Relaxed surfaces of GeBe2Te4 (I-42m)

Miller indices refer to the conventional cell with roughly a = 5.7 Å, c = 11.6 Å. A slab's termination, or an adsorbate's site, needn't be the most stable one. Unless it was free, the lattice is the bulk crystal's, which may come from another functional.

A (101) slab (6 Be, 3 Ge and 12 Te atoms), relaxed in r2SCAN+rVV10:
21
Lattice="5.728 0 0 -2.864 6.3462 0 0 0 28.5263" pbc="T T F"
Te -1.384 3.091 7.091
Be -0.281 1.45 8.377
Te 1.336 5.761 8.353
Ge 2.929 3.81 9.088
Te 1.442 1.809 9.932
Be 0.046 6.261 10.413
Te -1.322 4.384 11.161
Te 4.429 0.567 12.249
Be 2.895 4.998 12.987
Te 1.357 3.17 13.552
Ge 2.88 1.176 14.263
Te -1.507 5.528 14.974
Be 0.031 3.701 15.539
Te 4.429 1.785 16.277
Te 1.542 4.314 17.366
Be 2.91 2.438 18.113
Te 1.442 0.543 18.594
Ge 0.065 4.888 19.439
Be -0.281 0.902 20.15
Te 4.2 2.937 20.173
Te 1.48 5.608 21.435

A (100) slab (8 Be, 4 Ge and 16 Te atoms), relaxed in r2SCAN+rVV10:
28
Lattice="5.728 0 0 0 11.3263 0 0 0 25.9152" pbc="T T F"
Te 4.286 1.574 7.13
Te 1.442 9.753 7.13
Ge 0 0 8.523
Be 3.169 2.413 9.02
Be 2.559 8.914 9.02
Te 4.393 4.253 9.932
Te 1.335 7.074 9.932
Te 1.445 1.395 10.239
Te 4.283 9.932 10.239
Be 5.715 2.868 11.506
Ge 2.864 5.663 11.536
Be 0.013 8.459 11.506
Te 4.19 1.47 12.866
Te 1.538 9.856 12.866
Te 1.326 4.193 13.049
Te 4.402 7.133 13.049
Ge 0 0 14.379
Be 2.851 2.795 14.409
Be 2.877 8.531 14.409
Te 4.309 4.269 15.676
Te 1.419 7.058 15.676
Te 1.529 1.411 15.983
Te 4.199 9.916 15.983
Be 0.305 3.251 16.895
Be 5.423 8.076 16.895
Ge 2.864 5.663 17.392
Te 1.422 4.089 18.785
Te 4.306 7.237 18.785

A (110) slab (16 Be, 8 Ge and 32 Te atoms), relaxed in r2SCAN+rVV10:
56
Lattice="6.9625 0 0 -2.4623 13.1778 0 0 0 30.4612" pbc="T T F"
Ge 3.175 12.219 6.545
Te 2.066 9.778 7.145
Te 0.496 12.054 7.168
Te 0.888 5.624 8.52
Te 3.472 2.455 8.955
Te -1.372 9.005 8.999
Te 3.646 12.54 9.206
Be 3.327 10.129 9.273
Be 1.283 13.113 9.287
Be 1.34 3.622 9.554
Be -0.906 6.621 9.552
Ge 4.661 3.286 11.147
Te 2.294 8.947 11.14
Ge -0.129 9.906 11.145
Te 0.149 2.385 11.224
Te 4.463 5.89 11.164
Te -0.123 12.511 11.203
Te 1.057 5.746 13.059
Te 3.324 12.322 13.059
Be 5.701 6.589 13.194
Be 3.338 9.859 13.174
Be 1.039 13.16 13.241
Te 3.455 2.444 13.314
Be 1.147 3.308 13.259
Te -1.315 9.04 13.304
Te -0.082 2.599 15.246
Te 4.685 5.666 15.211
Ge 2.243 6.581 15.229
Te 2.168 9.188 15.215
Ge 4.493 13.17 15.232
Te -0.027 12.255 15.25
Te -1.257 9.032 17.148
Te 3.398 2.451 17.157
Be -1.211 6.571 17.22
Be 3.397 9.897 17.202
Be 3.451 0 17.267
Be 1.088 3.27 17.287
Te 1.074 5.733 17.402
Te 3.308 12.335 17.402
Te 2.399 8.974 19.237
Te 0.044 2.359 19.321
Ge 4.583 3.317 19.316
Te 4.589 5.922 19.259
Ge -0.052 9.875 19.315
Te -0.249 12.479 19.298
Be 3.807 0.032 20.909
Be 3.59 10.211 20.907
Be 1.077 3.54 21.188
Be -0.967 6.524 21.174
Te 1.396 5.951 21.255
Te 3.341 2.416 21.462
Te -1.241 9.044 21.506
Te 3.139 12.213 21.941
Te -0.184 3.189 23.316
Te 5.208 5.466 23.293
Ge 0.925 5.63 23.916

A (103) slab (16 Be, 8 Ge and 32 Te atoms), relaxed in r2SCAN+rVV10:
56
Lattice="5.728 0 0 0 20.5809 0 0 0 26.8691" pbc="T T F"
Te 4.192 2.129 7.347
Ge 4.892 20.186 7.758
Te 1.981 11.76 7.928
Te 4.314 5.989 8.145
Te 1.608 15.926 8.098
Be 5.381 3.901 8.426
Be 2.72 13.918 8.613
Te 4.022 10.086 9.036
Te 1.499 20.152 8.975
Be 2.817 1.605 9.348
Be 0.113 11.686 9.64
Te 1.375 3.455 9.976
Te 4.502 13.651 10.103
Ge 2.866 5.614 10.212
Ge 0.23 15.799 10.255
Te 4.308 17.815 10.518
Te 1.294 7.665 10.629
Be 0.083 19.698 10.961
Be 2.878 9.466 11.138
Te 4.41 1.172 11.223
Te 1.537 11.438 11.593
Te 4.343 5.061 12.308
Te 1.688 15.318 12.373
Be 0 7.053 12.637
Be 3.008 17.358 12.592
Te 1.406 19.215 12.95
Te 4.187 8.898 13.107
Ge 2.847 0.778 13.271
Ge 5.711 10.963 13.598
Te 1.323 2.843 13.762
Te 4.27 13.107 13.919
Be 2.864 4.688 14.233
Be 0.144 14.964 14.277
Te 4.552 17.004 14.496
Te 1.479 6.68 14.561
Te 4.401 0.303 15.276
Te 1.546 10.569 15.646
Be 0.014 2.276 15.731
Be 2.947 12.624 15.908
Te 4.158 4.076 16.24
Te 1.444 14.507 16.351
Ge 3.094 16.523 16.614
Ge 0.002 6.128 16.657
Te 1.638 18.671 16.766
Te 4.239 8.286 16.893
Be 2.977 0.056 17.23
Be 5.681 10.136 17.521
Te 1.158 1.655 17.833
Te 4.363 12.17 17.894
Be 5.584 18.404 18.256
Be 2.517 7.841 18.443
Te 1.45 5.752 18.724
Te 4.472 16.396 18.771
Te 4.845 20.562 18.941
Ge 2.028 12.136 19.112
Te 1.328 9.612 19.522

A (001) slab (24 Be, 12 Ge and 48 Te atoms), relaxed in r2SCAN+rVV10:
84
Lattice="11.456 0 0 0 11.456 0 0 0 31.2494" pbc="T T F"
Ge 6.507 1.135 7.845
Ge 10.68 10.316 7.848
Te 10.09 1.386 8.455
Te 4.012 1.638 8.501
Te 6.682 4.762 8.501
Te 10.49 6.69 8.503
Te 1.72 9.814 8.503
Te 7.094 10.066 8.453
Te 1.079 4.658 8.556
Te 4.637 6.796 8.554
Be 2.866 0.001 9.919
Be 8.59 0 9.867
Be 11.434 2.885 9.917
Be 5.559 3.009 9.894
Be 8.585 5.724 9.881
Be 0.164 8.444 9.89
Be 5.743 8.57 9.912
Be 2.858 5.727 9.977
Te 7.003 1.373 11.213
Te 10.179 10.08 11.211
Te 1.289 1.332 11.292
Te 10.005 4.326 11.298
Te 7.164 7.124 11.295
Te 4.443 10.126 11.291
Te 4.309 4.399 11.425
Te 1.408 7.057 11.427
Ge 2.807 2.813 12.801
Ge 8.514 2.833 12.78
Ge 2.915 8.649 12.787
Ge 8.665 8.612 12.766
Te 4.4 1.32 14.228
Te 10.103 1.309 14.196
Te 1.288 4.374 14.231
Te 7.018 4.398 14.228
Te 10.142 7.049 14.229
Te 4.4 7.081 14.234
Te 1.342 10.144 14.229
Te 7.11 10.145 14.197
Be 2.879 0 15.617
Be 11.422 2.848 15.605
Be 5.708 2.865 15.624
Be 2.83 5.742 15.594
Be 8.572 5.726 15.593
Be 0.015 8.591 15.598
Be 5.756 8.606 15.581
Be 8.62 11.44 15.618
Te 1.538 1.541 16.977
Te 7.277 1.511 16.974
Te 4.155 4.224 16.976
Te 9.879 4.185 16.98
Te 1.507 7.274 17.011
Te 7.266 7.279 16.979
Te 4.218 9.904 16.978
Te 9.962 9.901 17.011
Ge 11.38 5.748 18.428
Ge 5.669 5.788 18.406
Ge 0.069 11.428 18.441
Ge 5.782 11.405 18.42
Te 4.269 1.537 19.778
Te 7.169 4.196 19.778
Te 10.029 1.465 19.914
Te 1.416 4.262 19.914
Te 4.15 7.263 19.92
Te 7.305 9.923 19.918
Te 9.869 7.215 19.991
Te 1.589 9.965 19.994
Be 5.719 2.867 21.228
Be 8.607 0.021 21.296
Be 3.029 0.148 21.316
Be 11.45 2.864 21.329
Be 8.42 5.582 21.311
Be 2.843 5.707 21.293
Be 0 8.588 21.337
Be 5.728 8.594 21.291
Te 7.498 1.796 22.65
Te 1.9 1.9 22.707
Te 9.544 3.828 22.704
Te 3.944 3.933 22.653
Te 6.873 6.952 22.705
Te 4.584 10.237 22.706
Te 1.499 7.207 22.753
Te 9.958 9.977 22.75
Ge 9.371 7.45 23.357
Ge 2.085 9.736 23.354
